Relaxed surfaces of AlCo4B4 (Immm)

Miller indices refer to the conventional cell with roughly a = 3.0 Å, b = 2.8 Å, c = 18.1 Å. A slab's termination, or an adsorbate's site, needn't be the most stable one. Unless it was free, the lattice is the bulk crystal's, which may come from another functional.

A (112) slab (4 Al, 16 B and 16 Co atoms), relaxed in RPBE:
36
Lattice="4.1483 0 0 -0.0984 9.3669 0 0 0 21.0843" pbc="T T F"
B 0.028 2.164 7.108
B 1.037 5.928 7.271
Co 2.061 1.603 7.416
Co 3.058 5.492 7.418
Al 4.104 0.019 7.502
B 3.055 3.418 7.631
Co 0.977 3.891 7.671
B 4.061 7.174 7.853
Co 1.963 7.795 7.988
B 2.006 2.703 9.042
B 2.982 6.4 9.205
Co 4.095 2.094 9.262
Co 0.872 5.924 9.347
Al 1.971 0.461 9.567
Co 2.952 4.352 9.721
B 0.881 3.905 9.795
Co 3.96 8.199 9.894
B 1.879 7.594 10.022
B 3.95 3.148 11.062
Co 1.869 2.543 11.19
B 0.799 6.837 11.289
Co 2.877 6.39 11.363
Al 3.956 0.914 11.517
Co 0.808 4.818 11.737
Co 1.734 8.648 11.822
B 2.846 4.341 11.879
B 3.823 8.039 12.042
Co 3.866 2.947 13.096
B 1.767 3.568 13.232
Co 0.704 6.851 13.413
B 2.774 7.324 13.454
Al 1.823 1.356 13.582
Co 2.771 5.25 13.666
Co 3.768 9.139 13.669
B 0.643 4.813 13.814
B 1.653 8.578 13.976

A (112) slab with H added as an adsorbate (8 Al, 32 B, 32 Co and 1 H atoms), relaxed in RPBE with the first 36 atoms held:
73
Lattice="8.2965 0 0 -0.0984 9.3669 0 0 0 21.0843" pbc="T T F"
B 0.028 2.164 5.858
B 4.176 2.164 5.858
B 1.037 5.928 6.021
B 5.185 5.928 6.021
Co 2.061 1.603 6.166
Co 6.209 1.603 6.166
Co 3.058 5.492 6.168
Co 7.206 5.492 6.168
Al 4.104 0.019 6.252
Al 8.253 0.019 6.252
B 3.055 3.418 6.381
B 7.203 3.418 6.381
Co 0.977 3.891 6.421
Co 5.125 3.891 6.421
B 4.061 7.174 6.603
B 8.21 7.174 6.603
Co 1.963 7.795 6.738
Co 6.111 7.795 6.738
B 2.006 2.703 7.792
B 6.154 2.703 7.792
Co 4.095 2.094 8.012
Co 8.243 2.094 8.012
B 2.982 6.4 7.955
B 7.131 6.4 7.955
Co 0.872 5.924 8.097
Co 5.02 5.924 8.097
Al 1.971 0.461 8.317
Al 6.119 0.461 8.317
B 0.881 3.905 8.545
B 5.029 3.905 8.545
Co 2.952 4.352 8.471
Co 7.1 4.352 8.471
Co 3.96 8.199 8.644
Co 8.108 8.199 8.644
B 1.879 7.594 8.772
B 6.027 7.594 8.772
B 8.099 3.148 9.805
B 3.951 3.153 9.813
Co 1.878 2.545 9.937
Co 6.01 2.542 9.932
B 0.799 6.837 10.041
B 4.947 6.834 10.036
Co 2.873 6.385 10.114
Co 7.023 6.391 10.121
Al 3.958 0.915 10.264
Al 8.107 0.908 10.25
Co 0.781 4.814 10.528
Co 4.969 4.814 10.499
B 2.839 4.341 10.632
B 7 4.334 10.633
Co 5.883 8.648 10.565
Co 1.753 8.661 10.559
B 3.828 8.038 10.787
B 7.972 8.048 10.786
Co 7.997 2.869 11.805
Co 3.865 2.95 11.848
B 1.764 3.573 11.972
B 5.911 3.559 11.964
Co 0.715 6.878 12.145
Co 4.864 6.846 12.157
B 2.785 7.325 12.201
B 6.925 7.342 12.196
Al 5.959 1.348 12.327
Al 1.827 1.363 12.33
Co 2.791 5.254 12.421
Co 3.766 9.133 12.418
Co 7.927 9.159 12.41
Co 6.915 5.242 12.453
B 0.692 4.82 12.637
B 4.81 4.812 12.583
B 1.661 8.587 12.715
B 5.801 8.577 12.724
H 8.109 4.759 13.601

A (112) slab with H added as an adsorbate (8 Al, 32 B, 32 Co and 1 H atoms), relaxed in RPBE with the first 36 atoms held:
73
Lattice="8.2965 0 0 -0.0984 9.3669 0 0 0 21.0843" pbc="T T F"
B 0.028 2.164 5.858
B 4.176 2.164 5.858
B 1.037 5.928 6.021
B 5.185 5.928 6.021
Co 2.061 1.603 6.166
Co 6.209 1.603 6.166
Co 3.058 5.492 6.168
Co 7.206 5.492 6.168
Al 4.104 0.019 6.252
Al 8.253 0.019 6.252
B 3.055 3.418 6.381
B 7.203 3.418 6.381
Co 0.977 3.891 6.421
Co 5.125 3.891 6.421
B 4.061 7.174 6.603
B 8.21 7.174 6.603
Co 1.963 7.795 6.738
Co 6.111 7.795 6.738
B 2.006 2.703 7.792
B 6.154 2.703 7.792
Co 4.095 2.094 8.012
Co 8.243 2.094 8.012
B 2.982 6.4 7.955
B 7.131 6.4 7.955
Co 0.872 5.924 8.097
Co 5.02 5.924 8.097
Al 1.971 0.461 8.317
Al 6.119 0.461 8.317
B 0.881 3.905 8.545
B 5.029 3.905 8.545
Co 2.952 4.352 8.471
Co 7.1 4.352 8.471
Co 3.96 8.199 8.644
Co 8.108 8.199 8.644
B 1.879 7.594 8.772
B 6.027 7.594 8.772
B 3.952 3.145 9.808
B 8.099 3.142 9.808
Co 1.876 2.542 9.928
Co 6.018 2.542 9.94
B 0.799 6.838 10.045
B 4.946 6.832 10.034
Co 2.87 6.395 10.119
Co 7.022 6.381 10.108
Al 3.962 0.907 10.258
Al 8.099 0.907 10.257
Co 0.81 4.806 10.475
Co 4.952 4.814 10.482
B 2.849 4.337 10.628
B 6.997 4.336 10.629
Co 5.873 8.641 10.554
Co 1.721 8.643 10.679
B 3.824 8.04 10.786
B 7.964 8.033 10.792
Co 3.875 2.934 11.836
Co 8.02 2.933 11.838
B 1.772 3.559 11.974
B 5.916 3.562 11.976
Co 0.686 6.815 12.145
Al 1.837 1.335 12.248
Co 4.866 6.842 12.154
B 2.785 7.313 12.165
B 6.925 7.305 12.199
Al 5.975 1.353 12.327
Co 2.779 5.239 12.414
Co 6.919 5.237 12.416
Co 3.818 9.138 12.405
Co 7.882 9.142 12.395
B 0.642 4.797 12.56
B 4.8 4.811 12.567
B 5.818 8.572 12.709
B 1.705 8.516 12.933
H 1.574 8.685 14.133

A (112) slab with H added as an adsorbate (8 Al, 32 B, 32 Co and 1 H atoms), relaxed in RPBE with the first 36 atoms held:
73
Lattice="8.2965 0 0 -0.0984 9.3669 0 0 0 21.0843" pbc="T T F"
B 0.028 2.164 5.858
B 4.176 2.164 5.858
B 1.037 5.928 6.021
B 5.185 5.928 6.021
Co 2.061 1.603 6.166
Co 6.209 1.603 6.166
Co 3.058 5.492 6.168
Co 7.206 5.492 6.168
Al 4.104 0.019 6.252
Al 8.253 0.019 6.252
B 3.055 3.418 6.381
B 7.203 3.418 6.381
Co 0.977 3.891 6.421
Co 5.125 3.891 6.421
B 4.061 7.174 6.603
B 8.21 7.174 6.603
Co 1.963 7.795 6.738
Co 6.111 7.795 6.738
B 2.006 2.703 7.792
B 6.154 2.703 7.792
Co 4.095 2.094 8.012
Co 8.243 2.094 8.012
B 2.982 6.4 7.955
B 7.131 6.4 7.955
Co 0.872 5.924 8.097
Co 5.02 5.924 8.097
Al 1.971 0.461 8.317
Al 6.119 0.461 8.317
B 0.881 3.905 8.545
B 5.029 3.905 8.545
Co 2.952 4.352 8.471
Co 7.1 4.352 8.471
Co 3.96 8.199 8.644
Co 8.108 8.199 8.644
B 1.879 7.594 8.772
B 6.027 7.594 8.772
B 3.947 3.144 9.815
B 8.098 3.151 9.811
Co 1.875 2.542 9.954
Co 6.011 2.553 9.951
B 0.8 6.84 10.037
B 4.942 6.841 10.043
Co 2.876 6.396 10.118
Co 7.019 6.391 10.115
Al 3.964 0.902 10.219
Al 8.098 0.91 10.248
Co 0.805 4.819 10.488
Co 4.938 4.815 10.505
B 2.847 4.337 10.637
B 6.991 4.349 10.627
Co 5.881 8.647 10.577
Co 1.741 8.656 10.579
B 7.972 8.038 10.789
B 3.822 8.051 10.8
Co 3.868 2.905 11.879
Co 8.011 2.957 11.852
B 1.761 3.58 11.974
B 5.918 3.579 11.98
Co 0.707 6.854 12.162
Co 4.849 6.874 12.179
B 2.779 7.343 12.207
B 6.926 7.32 12.197
Al 1.751 1.354 12.297
Al 6.029 1.352 12.286
Co 2.779 5.253 12.42
Co 6.917 5.258 12.42
Co 7.915 9.132 12.426
Co 3.773 9.198 12.441
B 0.644 4.826 12.567
B 4.794 4.821 12.579
B 1.645 8.579 12.731
B 5.819 8.583 12.728
H 3.765 1.501 12.931

A (112) slab with S added as an adsorbate (8 Al, 32 B, 32 Co and 1 S atoms), relaxed in RPBE with the first 36 atoms held:
73
Lattice="8.2965 0 0 -0.0984 9.3669 0 0 0 21.0843" pbc="T T F"
B 0.028 2.164 5.858
B 4.176 2.164 5.858
B 1.037 5.928 6.021
B 5.185 5.928 6.021
Co 2.061 1.603 6.166
Co 6.209 1.603 6.166
Co 3.058 5.492 6.168
Co 7.206 5.492 6.168
Al 4.104 0.019 6.252
Al 8.253 0.019 6.252
B 3.055 3.418 6.381
B 7.203 3.418 6.381
Co 0.977 3.891 6.421
Co 5.125 3.891 6.421
B 4.061 7.174 6.603
B 8.21 7.174 6.603
Co 1.963 7.795 6.738
Co 6.111 7.795 6.738
B 2.006 2.703 7.792
B 6.154 2.703 7.792
Co 4.095 2.094 8.012
Co 8.243 2.094 8.012
B 2.982 6.4 7.955
B 7.131 6.4 7.955
Co 0.872 5.924 8.097
Co 5.02 5.924 8.097
Al 1.971 0.461 8.317
Al 6.119 0.461 8.317
B 0.881 3.905 8.545
B 5.029 3.905 8.545
Co 2.952 4.352 8.471
Co 7.1 4.352 8.471
Co 3.96 8.199 8.644
Co 8.108 8.199 8.644
B 1.879 7.594 8.772
B 6.027 7.594 8.772
B 3.944 3.143 9.8
B 8.094 3.143 9.809
Co 1.856 2.547 9.929
Co 6.011 2.527 9.948
B 0.8 6.836 10.03
B 4.951 6.853 10.045
Co 2.876 6.382 10.107
Co 7.013 6.396 10.115
Al 3.947 0.91 10.288
Al 8.111 0.903 10.254
Co 0.8 4.815 10.476
Co 4.964 4.813 10.455
B 2.839 4.347 10.613
B 6.994 4.34 10.627
Co 1.777 8.64 10.581
Co 5.861 8.684 10.688
B 3.821 8.037 10.806
B 7.97 8.034 10.775
Co 8.025 2.941 11.841
Co 3.839 2.966 11.81
B 1.762 3.559 11.97
B 5.904 3.57 11.957
Co 0.704 6.829 12.143
Co 4.833 6.816 12.135
B 2.752 7.286 12.194
B 6.937 7.28 12.173
Al 1.772 1.355 12.316
Al 6.026 1.376 12.32
Co 2.761 5.238 12.411
Co 6.921 5.231 12.423
Co 7.937 9.109 12.388
B 4.777 4.793 12.547
Co 3.593 9.143 12.465
B 0.642 4.803 12.563
B 1.621 8.561 12.733
B 5.908 8.468 12.884
S 5.186 0.153 14.172

A (112) slab with S added as an adsorbate (8 Al, 32 B, 32 Co and 1 S atoms), relaxed in RPBE with the first 36 atoms held:
73
Lattice="8.2965 0 0 -0.0984 9.3669 0 0 0 21.0843" pbc="T T F"
B 0.028 2.164 5.858
B 4.176 2.164 5.858
B 1.037 5.928 6.021
B 5.185 5.928 6.021
Co 2.061 1.603 6.166
Co 6.209 1.603 6.166
Co 3.058 5.492 6.168
Co 7.206 5.492 6.168
Al 4.104 0.019 6.252
Al 8.253 0.019 6.252
B 3.055 3.418 6.381
B 7.203 3.418 6.381
Co 0.977 3.891 6.421
Co 5.125 3.891 6.421
B 4.061 7.174 6.603
B 8.21 7.174 6.603
Co 1.963 7.795 6.738
Co 6.111 7.795 6.738
B 2.006 2.703 7.792
B 6.154 2.703 7.792
Co 4.095 2.094 8.012
Co 8.243 2.094 8.012
B 2.982 6.4 7.955
B 7.131 6.4 7.955
Co 0.872 5.924 8.097
Co 5.02 5.924 8.097
Al 1.971 0.461 8.317
Al 6.119 0.461 8.317
B 0.881 3.905 8.545
B 5.029 3.905 8.545
Co 2.952 4.352 8.471
Co 7.1 4.352 8.471
Co 3.96 8.199 8.644
Co 8.108 8.199 8.644
B 1.879 7.594 8.772
B 6.027 7.594 8.772
B 8.105 3.149 9.81
B 3.958 3.152 9.81
Co 6.016 2.542 9.927
Co 1.875 2.552 9.931
B 0.783 6.822 10.044
B 4.939 6.841 10.033
Co 2.863 6.383 10.099
Co 7.021 6.397 10.121
Al 8.105 0.904 10.249
Al 3.949 0.913 10.259
Co 0.775 4.822 10.537
Co 4.98 4.824 10.508
B 2.84 4.34 10.615
B 6.999 4.33 10.62
Co 1.699 8.608 10.602
Co 5.865 8.657 10.554
B 3.808 8.044 10.782
B 7.979 8.024 10.818
Co 3.872 2.935 11.836
Co 7.988 2.896 11.821
B 1.791 3.536 11.943
B 5.904 3.546 11.968
B 6.869 7.386 12.133
Co 4.826 6.877 12.158
B 2.771 7.34 12.192
Al 1.819 1.351 12.318
Al 5.951 1.361 12.335
Co 0.714 6.872 12.305
Co 2.802 5.249 12.382
Co 6.798 5.284 12.421
Co 3.747 9.151 12.415
Co 7.905 9.182 12.409
B 4.786 4.819 12.579
B 0.763 4.67 12.722
B 5.77 8.602 12.723
B 1.654 8.597 12.757
S -0.017 5.603 14.067

A (112) slab with S added as an adsorbate (8 Al, 32 B, 32 Co and 1 S atoms), relaxed in RPBE with the first 36 atoms held:
73
Lattice="8.2965 0 0 -0.0984 9.3669 0 0 0 21.0843" pbc="T T F"
B 0.028 2.164 5.858
B 4.176 2.164 5.858
B 1.037 5.928 6.021
B 5.185 5.928 6.021
Co 2.061 1.603 6.166
Co 6.209 1.603 6.166
Co 3.058 5.492 6.168
Co 7.206 5.492 6.168
Al 4.104 0.019 6.252
Al 8.253 0.019 6.252
B 3.055 3.418 6.381
B 7.203 3.418 6.381
Co 0.977 3.891 6.421
Co 5.125 3.891 6.421
B 4.061 7.174 6.603
B 8.21 7.174 6.603
Co 1.963 7.795 6.738
Co 6.111 7.795 6.738
B 2.006 2.703 7.792
B 6.154 2.703 7.792
Co 4.095 2.094 8.012
Co 8.243 2.094 8.012
B 2.982 6.4 7.955
B 7.131 6.4 7.955
Co 0.872 5.924 8.097
Co 5.02 5.924 8.097
Al 1.971 0.461 8.317
Al 6.119 0.461 8.317
B 0.881 3.905 8.545
B 5.029 3.905 8.545
Co 2.952 4.352 8.471
Co 7.1 4.352 8.471
Co 3.96 8.199 8.644
Co 8.108 8.199 8.644
B 1.879 7.594 8.772
B 6.027 7.594 8.772
B 3.945 3.146 9.809
B 8.097 3.139 9.81
Co 1.878 2.525 10.001
Co 5.999 2.526 9.996
B 0.799 6.848 10.031
B 4.948 6.843 10.027
Co 2.876 6.394 10.105
Co 7.023 6.401 10.112
Al 3.946 0.904 10.274
Al 8.094 0.913 10.269
Co 4.971 4.82 10.45
Co 0.798 4.815 10.462
B 2.858 4.357 10.62
B 7.014 4.356 10.622
Co 1.74 8.675 10.589
Co 5.874 8.673 10.592
B 3.822 8.037 10.789
B 7.972 8.051 10.788
Co 8.026 2.939 11.856
Co 3.923 3.049 11.862
B 1.759 3.605 11.92
B 5.95 3.604 11.942
Co 0.699 6.849 12.142
Co 4.88 6.832 12.133
B 2.777 7.307 12.173
B 6.943 7.301 12.195
Al 1.793 1.361 12.42
Al 5.979 1.363 12.422
Co 2.764 5.276 12.414
Co 6.948 5.251 12.425
Co 7.909 9.138 12.442
B 4.819 4.84 12.545
Co 3.798 9.038 12.508
B 0.66 4.822 12.568
B 1.633 8.529 12.719
B 5.827 8.531 12.732
S 3.84 1.628 13.697
